Relaxed structures from a DFT study of Ta at the Σ9 (221)[1-10] symmetric tilt grain boundary in bcc Mo

They can include metastable forms and reference structures, such as a clean host or a free molecule. Learned potentials proposed many of the starting structures, and made any amorphous part.

A bicrystal and its third vector (Mo143Ta), relaxed in r2SCAN:
144
Lattice="6.6838 6.6838 -0.008 -6.6838 6.6838 -0.008 -0.0001 -0.0309 25.7046" pbc="T T T"
Mo -2.228 5.871 0.531
Mo 2.228 5.874 0.523
Mo -2.228 11.038 0.541
Mo 2.228 11.039 0.549
Mo 0 12.555 0.523
Mo -0.001 4.354 0.558
Mo -2.228 2.846 0.971
Mo 2.228 2.847 0.963
Mo -0.001 9.53 0.963
Mo -0.001 1.433 1.792
Mo -2.227 8.117 1.775
Mo 2.228 8.118 1.783
Mo -4.456 6.608 2.285
Mo 0 6.608 2.286
Mo 4.455 6.608 2.278
Mo -2.228 5.035 2.84
Mo 2.228 5.035 2.831
Mo 0 11.719 2.832
Mo -2.228 10.274 3.243
Mo 0 3.59 3.259
Mo 2.228 10.275 3.251
Mo -4.456 8.792 3.797
Mo 0 8.792 3.806
Mo 4.455 8.792 3.806
Mo -0.001 0.639 4.374
Mo -2.227 7.323 4.358
Mo 2.228 7.324 4.366
Mo -4.456 5.82 4.882
Mo -0.001 5.82 4.882
Mo 4.456 5.82 4.874
Mo -2.228 4.332 5.399
Mo 2.228 4.334 5.389
Mo -0.001 11.016 5.391
Mo -0.001 2.846 5.925
Mo -2.228 9.53 5.909
Mo 2.228 9.53 5.917
Mo -4.456 8.048 6.429
Mo 0.002 8.049 6.439
Mo 4.453 8.049 6.439
Mo -2.227 6.556 6.981
Mo 2.228 6.556 6.974
Mo -0.001 13.24 6.973
Mo -4.456 5.074 7.507
Mo -0.002 5.075 7.504
Mo 4.457 5.075 7.496
Mo -2.232 3.582 8.024
Mo 2.228 3.58 8.008
Mo 0.003 10.266 8.016
Mo -0.004 2.104 8.538
Mo -2.224 8.788 8.522
Mo 2.228 8.791 8.543
Mo -4.456 7.291 9.06
Mo 0.003 7.296 9.075
Mo 4.452 7.296 9.075
Mo -2.227 5.814 9.595
Mo 2.228 5.812 9.586
Mo -0.002 12.498 9.587
Mo 0.003 4.331 10.15
Mo -2.231 11.015 10.133
Mo 2.228 11.025 10.156
Mo 2.228 2.851 10.636
Mo -2.236 2.86 10.67
Mo 0.008 9.543 10.662
Mo -0.003 1.428 11.049
Mo -2.226 8.112 11.033
Mo 2.228 8.109 11.066
Mo -4.456 6.499 11.747
Mo 0.002 6.488 11.746
Mo 4.453 6.488 11.737
Mo -2.196 5.033 12.089
Mo 2.228 5.002 12.059
Mo -0.033 11.717 12.08
Mo 0.001 0.772 13.381
Mo -2.186 2.251 13.409
Mo 2.227 2.28 13.402
Mo 2.227 7.426 13.389
Mo -2.23 7.455 13.365
Mo -0.043 8.935 13.401
Ta 2.227 10.476 13.568
Mo 0.017 3.779 13.838
Mo -2.246 10.463 13.822
Mo 2.227 5.171 14.644
Mo -0.027 11.877 14.646
Mo -2.202 5.193 14.654
Mo -4.456 6.678 15.111
Mo -0.003 6.685 15.132
Mo 4.457 6.685 15.132
Mo 0.007 1.583 15.703
Mo -2.236 8.267 15.687
Mo 2.227 8.264 15.686
Mo -2.242 3.03 16.103
Mo 2.227 3.025 16.115
Mo 0.013 9.714 16.095
Mo -4.456 4.509 16.654
Mo 0.004 4.507 16.676
Mo 4.45 4.507 16.668
Mo -2.227 5.978 17.228
Mo 2.227 5.983 17.218
Mo -0.002 12.662 17.22
Mo -4.456 7.48 17.723
Mo -0.004 7.482 17.73
Mo 4.458 7.482 17.73
Mo -2.225 8.967 18.236
Mo 2.227 8.968 18.243
Mo -0.004 2.284 18.252
Mo -2.229 3.771 18.777
Mo 2.227 3.769 18.779
Mo 0 10.455 18.768
Mo -4.456 5.254 19.295
Mo 0.001 5.253 19.299
Mo 4.454 5.253 19.291
Mo 0 0.06 19.838
Mo -2.229 6.744 19.822
Mo 2.227 6.746 19.83
Mo -4.456 8.225 20.343
Mo 0 8.225 20.351
Mo 4.455 8.225 20.351
Mo -0.002 3.036 20.877
Mo -2.226 9.72 20.861
Mo 2.227 9.72 20.865
Mo -2.23 4.512 21.387
Mo 2.227 4.512 21.383
Mo 0.001 11.196 21.379
Mo -4.456 6.008 21.942
Mo -0.001 6.009 21.941
Mo 4.456 6.009 21.933
Mo -2.228 7.484 22.435
Mo 2.227 7.484 22.443
Mo -0.001 0.8 22.451
Mo -2.229 2.281 23.018
Mo 2.227 2.281 23.009
Mo 0 8.965 23.01
Mo -0.001 3.762 23.5
Mo -2.228 10.446 23.484
Mo 2.227 10.447 23.49
Mo -2.227 5.186 23.908
Mo 2.227 5.188 23.9
Mo -0.001 11.87 23.9
Mo -4.456 6.809 24.608
Mo -0.001 6.812 24.619
Mo 4.456 6.812 24.619
Mo 0.001 1.596 24.927
Mo -2.23 8.28 24.911
Mo 2.227 8.283 24.919
